Relaxed structures from a DFT study of a vacancy of Ti in Ti (P63/mmc)

They can include metastable forms and reference structures, such as a clean host or a free molecule. Learned potentials proposed many of the starting structures, and made any amorphous part.

A periodic cell (Ti95), relaxed in PBEsol:
95
Lattice="11.6032 0 0 -5.8016 10.0487 0 0 0 13.7671" pbc="T T T"
Ti 2.898 1.728 1.141
Ti 5.802 1.675 1.141
Ti 8.706 1.728 1.141
Ti -1.493 4.161 1.141
Ti 1.493 4.161 1.141
Ti 4.345 4.186 1.141
Ti 7.258 4.185 1.141
Ti -2.899 6.702 1.141
Ti 0.001 6.669 1.141
Ti 2.899 6.702 1.141
Ti 5.802 6.708 1.141
Ti -4.396 9.19 1.141
Ti -1.477 9.229 1.141
Ti 1.478 9.229 1.141
Ti 4.397 9.19 1.141
Ti 1.445 0.843 3.385
Ti 4.343 0.844 3.429
Ti 7.262 0.844 3.43
Ti 10.159 0.843 3.385
Ti 0 3.344 3.385
Ti 5.802 3.357 3.432
Ti -1.449 5.854 3.429
Ti 1.45 5.853 3.429
Ti 4.356 5.862 3.432
Ti 7.248 5.861 3.433
Ti -2.908 8.382 3.429
Ti 0.001 8.376 3.408
Ti 2.91 8.381 3.429
Ti 2.902 3.351 3.453
Ti 8.703 3.352 3.453
Ti 5.803 8.376 3.453
Ti 0 1.677 5.636
Ti 2.888 1.663 5.727
Ti 5.802 1.68 5.723
Ti 8.717 1.663 5.727
Ti -1.431 4.184 5.726
Ti 1.432 4.184 5.727
Ti 4.352 4.189 5.728
Ti 7.253 4.188 5.728
Ti -2.903 6.7 5.723
Ti 0.001 6.712 5.724
Ti 2.904 6.7 5.723
Ti 5.802 6.702 5.728
Ti -4.346 9.232 5.727
Ti -1.441 9.208 5.724
Ti 1.442 9.208 5.724
Ti 4.347 9.232 5.727
Ti 4.35 0.835 8.024
Ti 7.255 0.836 8.024
Ti 1.431 0.852 8.024
Ti 10.174 0.851 8.024
Ti 0 3.328 8.024
Ti 2.905 3.354 8.024
Ti 5.802 3.35 8.024
Ti 8.699 3.354 8.024
Ti -1.445 5.864 8.024
Ti 1.447 5.864 8.024
Ti 4.351 5.865 8.024
Ti 7.254 5.864 8.024
Ti -2.898 8.38 8.024
Ti 0.001 8.376 8.024
Ti 2.899 8.38 8.024
Ti 5.802 8.372 8.024
Ti 2.888 1.663 10.322
Ti 5.802 1.68 10.326
Ti 8.717 1.663 10.322
Ti -1.431 4.184 10.322
Ti 1.432 4.184 10.322
Ti 4.351 4.189 10.321
Ti 7.253 4.188 10.321
Ti -2.902 6.7 10.326
Ti 0.001 6.712 10.325
Ti 2.904 6.7 10.326
Ti 5.802 6.702 10.32
Ti -4.346 9.232 10.322
Ti -1.441 9.208 10.325
Ti 1.442 9.208 10.325
Ti 4.347 9.232 10.322
Ti 0 1.677 10.412
Ti 4.343 0.844 12.62
Ti 7.262 0.844 12.619
Ti 2.901 3.352 12.596
Ti 5.802 3.357 12.616
Ti 8.703 3.352 12.596
Ti -1.449 5.854 12.62
Ti 1.45 5.853 12.619
Ti 4.357 5.861 12.616
Ti 7.248 5.861 12.616
Ti -2.909 8.381 12.62
Ti 0.001 8.376 12.64
Ti 2.91 8.382 12.619
Ti 5.802 8.376 12.596
Ti 1.445 0.843 12.664
Ti 10.16 0.843 12.663
Ti 0 3.344 12.663
